Relaxed structures from a DFT study of these cases:
- the reaction HfH2* + F* + H2(g) → HfH3* + HF(g) at a top Hf atom (originally bonded to 6 F) on amorphous HfF4
- the reaction HfH3* + F* → Hf vacancy + HfH3F(g) at a top Hf atom (originally bonded to 6 F) on amorphous HfF4
- the reaction Hf* + 4 F* → Hf vacancy + HfF4(g) at a top Hf atom (originally bonded to 6 F) on amorphous HfF4
- the reaction Hf* + 4 F* + 3 H2(g) → Hf vacancy + HfH3F(g) + 3 HF(g) at a top Hf atom (originally bonded to 6 F) on amorphous HfF4
- the reaction HfH2* + F* + SiH4(g) → HfH3* + SiH3F(g) at a top Hf atom (originally bonded to 6 F) on amorphous HfF4
- the reaction Hf* + 4 F* + 3 SiH4(g) → Hf vacancy + HfH3F(g) + 3 SiH3F(g) at a top Hf atom (originally bonded to 6 F) on amorphous HfF4
- a top Hf atom (originally bonded to 6 F) carrying 2 H (the surface has 2 F fewer) on amorphous HfF4
- a top Hf atom (originally bonded to 6 F) carrying 3 H (the surface has 3 F fewer) on amorphous HfF4

They can include metastable forms and reference structures, such as a clean host or a free molecule. Learned potentials proposed many of the starting structures, and made any amorphous part.

A slab (F81H3Hf21), relaxed in r2SCAN+rVV10 with the first 41 atoms held:
105
Lattice="11.8 0 0 0 11.8 0 0 0 30" pbc="T T F"
F 5.717 9.584 6
F 1.492 7.548 6.907
F 9.397 2.659 7.144
F 1.214 11.111 7.293
F 5.964 4.958 7.647
F 2.848 3.16 7.697
F 9.274 11.02 7.718
F 5.382 11.571 7.737
F 3.58 6.214 7.822
F 3.494 8.928 7.803
Hf 5.394 9.531 7.841
F 5.854 7.575 8.051
F 11.416 1.073 8.326
F 5.754 2.096 8.572
F 0.294 3.442 8.555
F 7.288 9.639 8.612
F 8.407 6.707 8.658
Hf 2.073 7.484 8.687
Hf 10.201 2.698 8.822
F 10.072 4.825 8.817
F 11.653 7.276 8.796
F 3.118 0.094 8.944
F 1.584 5.478 9.087
Hf 5.205 5.897 9.073
Hf 1.021 11.507 9.11
F 1.482 9.423 9.271
Hf 2.189 3.504 9.42
Hf 8.826 10.73 9.517
Hf 5.036 0.693 9.615
F 9.318 0.978 9.594
F 9.474 8.8 9.646
Hf 9.971 6.732 9.745
F 4.931 10.3 9.732
F 11.016 10.793 9.744
F 8.427 3.249 9.844
F 3.878 7.447 9.807
F 1.375 1.622 9.867
F 7.02 11.754 9.894
F 3.743 4.77 10.005
F 3.712 2.307 10.123
F 6.196 4.356 10.172
F 6.281 6.874 10.498
F 10.857 2.736 10.876
F 1.634 7.353 10.853
F 10.93 5.3 10.979
F 1.686 11.222 11.128
F 6.051 1.958 11.172
F 1.338 3.73 11.317
F 8.666 6.657 11.312
F 11.041 7.706 11.298
F 7.382 8.973 11.409
F 4.11 0.257 11.481
Hf 7.366 3.443 11.559
F 9.037 11.088 11.603
F 8.441 1.704 12.04
F 11.313 0.372 12.186
F 9.194 4.131 12.27
F 6.905 5.244 12.364
Hf 6.95 7.378 12.421
Hf 11.39 3.964 12.459
F 2.228 9.237 12.516
F 4.912 7.214 12.585
F 0.761 5.663 12.716
Hf 0.782 7.719 12.659
Hf 2.83 11.16 12.795
F 11.427 9.432 12.881
F 4.573 10.119 12.857
Hf 9.676 0.514 13.147
F 2.365 1.35 13.13
F 4.251 4.511 13.309
F 10.559 2.407 13.487
F 6.804 3.013 13.508
F 2.537 6.96 13.59
H 11.037 7.047 13.604
F 8.533 7.351 13.731
F 4.634 1.598 13.805
F 1.152 3.404 13.768
F 6.632 8.955 13.794
F 6.534 11.632 13.93
H 10.806 4.872 14.108
F 9.409 10.479 14.061
F 1.216 10.979 14.082
Hf 3.118 2.95 14.349
F 6.229 6.443 14.388
Hf 4.234 6.322 14.488
F 8.385 1.279 14.637
F 0.878 8.453 14.693
F 10.919 0.26 14.825
F 3.559 11.075 14.775
Hf 9.869 6.334 14.949
F 4.27 8.435 14.876
Hf 11.334 10.023 14.921
Hf 5.418 10.154 14.866
Hf 6.395 1.728 15.068
F 8.515 5.023 15.062
F 2.824 4.811 15.16
F 10.155 8.413 15.411
F 4.932 3.177 15.485
F 2.538 2.036 15.865
F 5.51 0.183 16.047
F 4.44 6.329 16.353
F 6.289 9.509 16.403
F 7.115 2.338 16.679
H 10.422 6.229 16.682
F 0.017 10.24 16.718

A slab (F81H3Hf21), relaxed in r2SCAN+rVV10 with the first 41 atoms held:
105
Lattice="11.8 0 0 0 11.8 0 0 0 30" pbc="T T F"
F 5.717 9.584 6
F 1.492 7.548 6.907
F 9.397 2.659 7.144
F 1.214 11.111 7.293
F 5.964 4.958 7.647
F 2.848 3.16 7.697
F 9.274 11.02 7.718
F 5.382 11.571 7.737
F 3.58 6.214 7.822
F 3.494 8.928 7.803
Hf 5.394 9.531 7.841
F 5.854 7.575 8.051
F 11.416 1.073 8.326
F 5.754 2.096 8.572
F 0.294 3.442 8.555
F 7.288 9.639 8.612
F 8.407 6.707 8.658
Hf 2.073 7.484 8.687
Hf 10.201 2.698 8.822
F 10.072 4.825 8.817
F 11.653 7.276 8.796
F 3.118 0.094 8.944
F 1.584 5.478 9.087
Hf 5.205 5.897 9.073
Hf 1.021 11.507 9.11
F 1.482 9.423 9.271
Hf 2.189 3.504 9.42
Hf 8.826 10.73 9.517
Hf 5.036 0.693 9.615
F 9.318 0.978 9.594
F 9.474 8.8 9.646
Hf 9.971 6.732 9.745
F 4.931 10.3 9.732
F 11.016 10.793 9.744
F 8.427 3.249 9.844
F 3.878 7.447 9.807
F 1.375 1.622 9.867
F 7.02 11.754 9.894
F 3.743 4.77 10.005
F 3.712 2.307 10.123
F 6.196 4.356 10.172
F 6.277 6.883 10.513
F 10.839 2.68 10.836
F 1.656 7.286 10.86
F 10.806 5.256 11.021
F 6.001 1.923 11.086
F 1.725 11.287 11.199
F 1.218 3.765 11.325
F 8.65 6.705 11.301
F 11.091 7.692 11.298
F 7.417 9.039 11.42
F 4.305 0.126 11.534
Hf 7.29 3.397 11.536
F 9.304 11.278 11.544
F 8.331 1.704 12.051
F 9.089 4.039 12.265
F 6.856 5.234 12.403
Hf 7.002 7.421 12.437
Hf 11.195 3.851 12.474
F 2.381 9.14 12.468
F 4.918 7.079 12.601
Hf 0.851 7.664 12.671
F 11.738 9.552 12.806
Hf 2.964 11.066 12.827
F 0.487 5.653 12.873
F 2.665 1.469 13.042
F 7.024 11.655 12.98
F 10.536 1.928 13.185
F 3.887 4.257 13.193
F 4.635 9.87 13.227
F 6.4 2.959 13.331
Hf 9.039 0.278 13.407
F 2.597 6.748 13.455
H 8.465 6.96 13.549
F 9.293 9.888 13.465
F 0.868 3.31 13.823
F 10.765 7.434 13.754
F 6.828 9.004 13.855
F 10.397 4.653 14.193
F 1.668 11.113 14.216
F 4.265 0.032 14.334
Hf 4.356 6.048 14.331
F 6.324 6.683 14.411
Hf 2.757 2.92 14.458
F 10.695 11.504 14.461
Hf 6.035 10.756 14.606
F 8.353 1.836 14.658
F 0.911 8.412 14.665
Hf 10.847 9.378 14.726
F 8.04 4.388 15.077
F 8.075 11.124 15.067
F 4.58 2.474 15.173
Hf 9.265 6.152 15.18
F 2.875 4.771 15.307
Hf 6.661 2.876 15.413
F 5.5 4.635 15.376
F 6.26 0.839 15.534
F 9.326 8.232 15.526
F 3.99 7.271 15.691
F 2.05 2.072 15.963
H 10.864 6.247 16.032
F 5.6 9.917 16.217
F 11.253 9.912 16.475
H 8.534 6.098 16.832
F 6.913 2.939 17.262

A slab (F81H3Hf21), relaxed in r2SCAN+rVV10 with the first 41 atoms held:
105
Lattice="11.8 0 0 0 11.8 0 0 0 30" pbc="T T F"
F 5.717 9.584 6
F 1.492 7.548 6.907
F 9.397 2.659 7.144
F 1.214 11.111 7.293
F 5.964 4.958 7.647
F 2.848 3.16 7.697
F 9.274 11.02 7.718
F 5.382 11.571 7.737
F 3.58 6.214 7.822
F 3.494 8.928 7.803
Hf 5.394 9.531 7.841
F 5.854 7.575 8.051
F 11.416 1.073 8.326
F 5.754 2.096 8.572
F 0.294 3.442 8.555
F 7.288 9.639 8.612
F 8.407 6.707 8.658
Hf 2.073 7.484 8.687
Hf 10.201 2.698 8.822
F 10.072 4.825 8.817
F 11.653 7.276 8.796
F 3.118 0.094 8.944
F 1.584 5.478 9.087
Hf 5.205 5.897 9.073
Hf 1.021 11.507 9.11
F 1.482 9.423 9.271
Hf 2.189 3.504 9.42
Hf 8.826 10.73 9.517
Hf 5.036 0.693 9.615
F 9.318 0.978 9.594
F 9.474 8.8 9.646
Hf 9.971 6.732 9.745
F 4.931 10.3 9.732
F 11.016 10.793 9.744
F 8.427 3.249 9.844
F 3.878 7.447 9.807
F 1.375 1.622 9.867
F 7.02 11.754 9.894
F 3.743 4.77 10.005
F 3.712 2.307 10.123
F 6.196 4.356 10.172
F 6.276 6.859 10.513
F 10.87 2.738 10.876
F 1.618 7.349 10.864
F 10.93 5.301 10.98
F 1.705 11.217 11.126
F 6.039 1.95 11.174
F 1.315 3.768 11.31
F 8.66 6.618 11.293
F 11.025 7.722 11.305
F 7.398 8.947 11.441
F 4.131 0.251 11.479
Hf 7.356 3.432 11.551
F 9.029 11.068 11.603
F 8.426 1.684 12.025
F 11.306 0.357 12.167
F 9.183 4.108 12.254
F 6.899 5.217 12.374
Hf 11.371 3.964 12.46
Hf 6.984 7.347 12.453
F 2.236 9.241 12.539
F 4.927 7.214 12.603
Hf 0.761 7.74 12.67
F 0.681 5.686 12.778
Hf 2.859 11.155 12.79
F 11.456 9.484 12.884
F 4.598 10.107 12.856
Hf 9.669 0.506 13.13
F 2.378 1.35 13.098
F 4.246 4.493 13.295
F 10.549 2.383 13.456
F 6.816 2.999 13.513
F 2.519 6.954 13.586
H 10.981 7.18 13.617
F 1.148 3.389 13.744
F 8.577 7.273 13.71
F 4.636 1.576 13.796
F 6.663 8.921 13.837
F 6.542 11.607 13.937
F 9.438 10.484 14.076
F 1.244 11.02 14.087
F 10.655 4.843 14.245
Hf 3.115 2.937 14.335
F 6.223 6.399 14.392
Hf 4.227 6.31 14.477
F 8.386 1.263 14.628
F 0.869 8.477 14.716
F 10.933 0.301 14.812
F 3.576 11.061 14.772
F 4.266 8.423 14.877
Hf 5.428 10.125 14.877
Hf 11.378 10.089 14.927
Hf 6.39 1.703 15.061
F 2.818 4.795 15.145
Hf 10.008 6.511 15.17
F 4.924 3.151 15.478
H 8.457 5.675 15.618
F 10.14 8.529 15.554
F 2.524 2.012 15.842
F 5.518 0.164 16.054
F 4.433 6.314 16.342
F 6.267 9.494 16.437
F 7.124 2.343 16.656
H 10.952 6.27 16.722
F 0.091 10.327 16.712

A slab (F81H3Hf21), relaxed in r2SCAN+rVV10 with the first 41 atoms held:
105
Lattice="11.8 0 0 0 11.8 0 0 0 30" pbc="T T F"
F 5.717 9.584 6
F 1.492 7.548 6.907
F 9.397 2.659 7.144
F 1.214 11.111 7.293
F 5.964 4.958 7.647
F 2.848 3.16 7.697
F 9.274 11.02 7.718
F 5.382 11.571 7.737
F 3.58 6.214 7.822
F 3.494 8.928 7.803
Hf 5.394 9.531 7.841
F 5.854 7.575 8.051
F 11.416 1.073 8.326
F 5.754 2.096 8.572
F 0.294 3.442 8.555
F 7.288 9.639 8.612
F 8.407 6.707 8.658
Hf 2.073 7.484 8.687
Hf 10.201 2.698 8.822
F 10.072 4.825 8.817
F 11.653 7.276 8.796
F 3.118 0.094 8.944
F 1.584 5.478 9.087
Hf 5.205 5.897 9.073
Hf 1.021 11.507 9.11
F 1.482 9.423 9.271
Hf 2.189 3.504 9.42
Hf 8.826 10.73 9.517
Hf 5.036 0.693 9.615
F 9.318 0.978 9.594
F 9.474 8.8 9.646
Hf 9.971 6.732 9.745
F 4.931 10.3 9.732
F 11.016 10.793 9.744
F 8.427 3.249 9.844
F 3.878 7.447 9.807
F 1.375 1.622 9.867
F 7.02 11.754 9.894
F 3.743 4.77 10.005
F 3.712 2.307 10.123
F 6.196 4.356 10.172
F 6.269 6.862 10.523
F 10.853 2.757 10.878
F 1.623 7.349 10.861
F 10.916 5.312 10.98
F 1.717 11.219 11.13
F 6.025 1.93 11.171
F 1.314 3.783 11.307
F 8.649 6.612 11.292
F 11.036 7.727 11.3
F 4.152 0.239 11.477
Hf 7.345 3.409 11.541
F 7.413 8.918 11.485
F 9.042 11.062 11.612
F 8.411 1.66 12.028
F 11.304 0.414 12.162
F 9.143 4.091 12.219
F 6.869 5.187 12.376
Hf 11.343 3.993 12.474
Hf 6.981 7.301 12.454
F 2.281 9.243 12.526
F 4.944 7.176 12.625
Hf 0.783 7.738 12.678
F 0.683 5.688 12.78
Hf 2.89 11.148 12.783
F 11.511 9.521 12.855
F 4.645 10.092 12.852
F 2.379 1.362 13.04
Hf 9.675 0.513 13.137
F 4.227 4.46 13.283
F 10.497 2.429 13.489
F 6.797 2.966 13.509
F 2.541 6.939 13.579
H 11.001 7.268 13.584
F 8.589 7.019 13.74
F 4.613 1.507 13.806
F 1.107 3.383 13.757
H 10.466 5.001 13.939
F 6.721 8.84 13.878
F 6.562 11.562 13.937
F 9.487 10.46 14.082
F 1.265 11.085 14.067
Hf 3.087 2.908 14.31
F 6.219 6.32 14.432
Hf 4.215 6.265 14.495
F 8.375 1.239 14.637
F 0.969 8.571 14.686
F 10.947 0.318 14.803
F 3.585 10.99 14.772
F 4.298 8.381 14.874
Hf 5.45 10.081 14.872
Hf 11.433 10.109 14.906
Hf 6.372 1.666 15.052
F 2.817 4.756 15.148
Hf 10.062 6.506 15.125
F 4.904 3.118 15.452
H 0.005 6.123 15.524
F 10.253 8.483 15.617
F 2.507 1.961 15.807
F 5.518 0.117 16.047
F 9.122 5.436 16.358
F 4.383 6.3 16.364
F 6.297 9.463 16.436
F 7.088 2.319 16.649
F 0.117 10.363 16.699

A slab (F81H3Hf21), relaxed in r2SCAN+rVV10 with the first 41 atoms held:
105
Lattice="11.8 0 0 0 11.8 0 0 0 30" pbc="T T F"
F 5.717 9.584 6
F 1.492 7.548 6.907
F 9.397 2.659 7.144
F 1.214 11.111 7.293
F 5.964 4.958 7.647
F 2.848 3.16 7.697
F 9.274 11.02 7.718
F 5.382 11.571 7.737
F 3.58 6.214 7.822
F 3.494 8.928 7.803
Hf 5.394 9.531 7.841
F 5.854 7.575 8.051
F 11.416 1.073 8.326
F 5.754 2.096 8.572
F 0.294 3.442 8.555
F 7.288 9.639 8.612
F 8.407 6.707 8.658
Hf 2.073 7.484 8.687
Hf 10.201 2.698 8.822
F 10.072 4.825 8.817
F 11.653 7.276 8.796
F 3.118 0.094 8.944
F 1.584 5.478 9.087
Hf 5.205 5.897 9.073
Hf 1.021 11.507 9.11
F 1.482 9.423 9.271
Hf 2.189 3.504 9.42
Hf 8.826 10.73 9.517
Hf 5.036 0.693 9.615
F 9.318 0.978 9.594
F 9.474 8.8 9.646
Hf 9.971 6.732 9.745
F 4.931 10.3 9.732
F 11.016 10.793 9.744
F 8.427 3.249 9.844
F 3.878 7.447 9.807
F 1.375 1.622 9.867
F 7.02 11.754 9.894
F 3.743 4.77 10.005
F 3.712 2.307 10.123
F 6.196 4.356 10.172
F 6.135 6.817 10.672
F 10.846 2.707 10.863
F 1.665 7.311 10.858
F 10.851 5.305 11.027
F 5.982 1.884 11.094
F 8.608 6.583 11.197
F 1.565 11.208 11.176
F 1.23 3.754 11.305
F 11.09 7.745 11.262
F 4.083 0.194 11.477
Hf 7.277 3.385 11.535
F 7.545 8.909 11.63
F 9.334 11.138 11.657
F 8.319 1.629 11.997
F 9.097 4.008 12.226
Hf 11.247 3.945 12.485
F 6.754 5.072 12.473
F 2.336 9.199 12.497
Hf 0.827 7.695 12.636
Hf 7.227 7.258 12.67
F 0.676 5.641 12.777
F 11.625 9.538 12.831
Hf 2.783 11.188 12.809
F 1.949 1.338 12.861
F 3.689 3.995 13.232
H 8.569 6.036 13.224
F 5.189 6.784 13.229
F 10.453 2.174 13.278
F 6.441 2.743 13.337
F 4.525 10.331 13.317
Hf 9.233 0.453 13.359
F 7.313 11.463 13.435
F 2.608 6.819 13.492
F 10.917 7.214 13.648
H 8.705 8.018 13.662
F 0.899 3.346 13.842
F 11.172 0.014 13.899
F 6.416 8.841 13.945
F 3.733 0.696 14.174
F 10.459 4.857 14.18
Hf 2.708 2.511 14.443
F 1.568 10.853 14.379
Hf 4.011 5.743 14.47
F 9.392 10.501 14.483
H 7.398 6.77 14.644
F 0.962 8.411 14.69
F 8.411 1.577 14.838
Hf 9.313 6.57 14.823
Hf 11.392 9.937 14.89
Hf 6.031 10.568 14.902
F 8.09 4.134 15.081
F 5.644 4.74 15.128
F 6.158 0.766 15.434
F 4.531 2.648 15.405
Hf 6.669 2.846 15.413
F 2.693 4.455 15.382
F 10.248 8.413 15.624
F 1.803 1.822 15.92
F 3.998 6.882 15.949
F 4.48 10.276 15.938
F 7.313 10.091 16.188
F 11.675 10.753 16.545
F 9.053 6.184 16.664
F 6.781 2.85 17.283

A slab (F81H3Hf21), relaxed in r2SCAN+rVV10 with the first 41 atoms held:
105
Lattice="11.8 0 0 0 11.8 0 0 0 30" pbc="T T F"
F 5.717 9.584 6
F 1.492 7.548 6.907
F 9.397 2.659 7.144
F 1.214 11.111 7.293
F 5.964 4.958 7.647
F 2.848 3.16 7.697
F 9.274 11.02 7.718
F 5.382 11.571 7.737
F 3.58 6.214 7.822
F 3.494 8.928 7.803
Hf 5.394 9.531 7.841
F 5.854 7.575 8.051
F 11.416 1.073 8.326
F 5.754 2.096 8.572
F 0.294 3.442 8.555
F 7.288 9.639 8.612
F 8.407 6.707 8.658
Hf 2.073 7.484 8.687
Hf 10.201 2.698 8.822
F 10.072 4.825 8.817
F 11.653 7.276 8.796
F 3.118 0.094 8.944
F 1.584 5.478 9.087
Hf 5.205 5.897 9.073
Hf 1.021 11.507 9.11
F 1.482 9.423 9.271
Hf 2.189 3.504 9.42
Hf 8.826 10.73 9.517
Hf 5.036 0.693 9.615
F 9.318 0.978 9.594
F 9.474 8.8 9.646
Hf 9.971 6.732 9.745
F 4.931 10.3 9.732
F 11.016 10.793 9.744
F 8.427 3.249 9.844
F 3.878 7.447 9.807
F 1.375 1.622 9.867
F 7.02 11.754 9.894
F 3.743 4.77 10.005
F 3.712 2.307 10.123
F 6.196 4.356 10.172
F 6.2 6.86 10.593
F 1.585 7.345 10.833
F 10.873 2.753 10.88
F 10.938 5.311 10.975
F 1.738 11.224 11.123
F 6.021 1.936 11.164
F 1.297 3.804 11.309
F 8.661 6.524 11.305
F 10.997 7.71 11.32
F 7.386 8.969 11.386
F 4.18 0.216 11.48
Hf 7.33 3.422 11.552
F 9.05 11.072 11.597
F 8.406 1.674 12.021
F 11.314 0.429 12.143
F 9.154 4.09 12.196
F 6.856 5.18 12.401
Hf 7.1 7.364 12.444
Hf 11.352 3.975 12.466
F 2.272 9.243 12.48
Hf 0.781 7.761 12.65
F 11.505 9.525 12.831
Hf 2.918 11.132 12.788
F 0.61 5.707 12.85
F 4.655 10.036 12.87
F 2.353 1.328 13.017
Hf 9.68 0.527 13.118
F 5.218 6.95 13.126
H 8.868 7.901 13.232
F 3.967 4.436 13.368
F 2.565 6.944 13.381
F 10.498 2.435 13.487
F 6.756 2.952 13.509
H 11.028 7.284 13.683
F 4.598 1.449 13.783
F 1.09 3.378 13.755
F 6.774 8.845 13.892
F 6.566 11.554 13.934
F 10.37 5.018 14.102
H 7.746 6.375 14.147
F 9.476 10.511 14.052
F 1.286 11.04 14.06
Hf 3.062 2.811 14.353
F 8.384 1.245 14.614
Hf 9.511 6.753 14.672
F 0.94 8.52 14.658
F 10.977 0.323 14.781
Hf 3.924 6.239 14.768
F 3.605 10.976 14.77
Hf 5.482 10.062 14.901
Hf 11.423 10.113 14.89
Hf 6.369 1.634 15.048
F 4.384 8.379 14.999
F 2.769 4.557 15.393
F 10.143 8.56 15.442
F 4.843 2.964 15.514
F 5.582 5.722 15.522
F 2.394 1.812 15.792
F 5.524 0.094 16.062
F 2.941 6.842 16.264
F 6.458 9.507 16.415
F 9.187 6.297 16.467
F 7.121 2.309 16.62
F 0.084 10.31 16.69

A slab (F81H3Hf21), relaxed in r2SCAN+rVV10 with the first 41 atoms held:
105
Lattice="11.8 0 0 0 11.8 0 0 0 30" pbc="T T F"
F 5.717 9.584 6
F 1.492 7.548 6.907
F 9.397 2.659 7.144
F 1.214 11.111 7.293
F 5.964 4.958 7.647
F 2.848 3.16 7.697
F 9.274 11.02 7.718
F 5.382 11.571 7.737
F 3.58 6.214 7.822
F 3.494 8.928 7.803
Hf 5.394 9.531 7.841
F 5.854 7.575 8.051
F 11.416 1.073 8.326
F 5.754 2.096 8.572
F 0.294 3.442 8.555
F 7.288 9.639 8.612
F 8.407 6.707 8.658
Hf 2.073 7.484 8.687
Hf 10.201 2.698 8.822
F 10.072 4.825 8.817
F 11.653 7.276 8.796
F 3.118 0.094 8.944
F 1.584 5.478 9.087
Hf 5.205 5.897 9.073
Hf 1.021 11.507 9.11
F 1.482 9.423 9.271
Hf 2.189 3.504 9.42
Hf 8.826 10.73 9.517
Hf 5.036 0.693 9.615
F 9.318 0.978 9.594
F 9.474 8.8 9.646
Hf 9.971 6.732 9.745
F 4.931 10.3 9.732
F 11.016 10.793 9.744
F 8.427 3.249 9.844
F 3.878 7.447 9.807
F 1.375 1.622 9.867
F 7.02 11.754 9.894
F 3.743 4.77 10.005
F 3.712 2.307 10.123
F 6.196 4.356 10.172
F 6.163 6.855 10.639
F 10.829 2.732 10.875
F 1.683 7.347 10.882
F 10.879 5.31 11.009
F 6.033 1.91 11.087
F 1.686 11.189 11.149
F 1.273 3.738 11.305
F 8.64 6.605 11.293
F 11.087 7.722 11.273
F 4.146 0.186 11.53
Hf 7.328 3.409 11.527
F 7.347 9.008 11.483
F 9.007 11.089 11.546
F 8.423 1.742 12.022
F 11.125 0.252 12.341
F 9.13 4.126 12.259
F 6.908 5.197 12.432
Hf 11.314 3.931 12.476
Hf 7.087 7.387 12.494
F 2.356 9.204 12.586
Hf 0.824 7.691 12.668
F 2.085 1.412 12.833
F 0.728 5.624 12.761
Hf 2.789 11.2 12.845
F 11.612 9.469 12.852
F 3.719 4.051 13.247
F 5.15 6.838 13.156
Hf 9.448 0.459 13.252
F 6.424 2.889 13.299
H 8.769 7.666 13.338
F 4.55 10.338 13.416
F 7.341 11.609 13.428
F 10.518 2.354 13.461
F 2.608 6.826 13.574
F 10.909 7.042 13.649
F 0.994 3.403 13.863
F 6.572 8.839 13.94
F 9.451 10.287 13.907
H 10.479 4.85 14.074
F 3.689 0.646 14.309
H 7.432 6.546 14.349
F 1.35 10.974 14.261
Hf 2.781 2.537 14.461
Hf 4.053 5.773 14.501
F 8.426 1.758 14.746
Hf 9.296 6.299 14.702
F 0.898 8.393 14.692
F 10.723 0.131 14.921
F 8.229 4.361 14.934
Hf 11.259 9.9 14.916
Hf 6.192 10.658 14.86
F 5.744 4.803 15.068
F 4.662 2.684 15.33
Hf 6.802 2.885 15.339
F 2.802 4.483 15.447
F 10.022 8.359 15.408
F 6.247 0.846 15.499
F 1.888 1.929 15.977
F 4.158 6.939 15.957
F 7.634 10.241 15.997
F 4.775 10.313 16.061
F 9.394 6.182 16.561
F 11.746 10.137 16.707
F 6.958 3.104 17.19
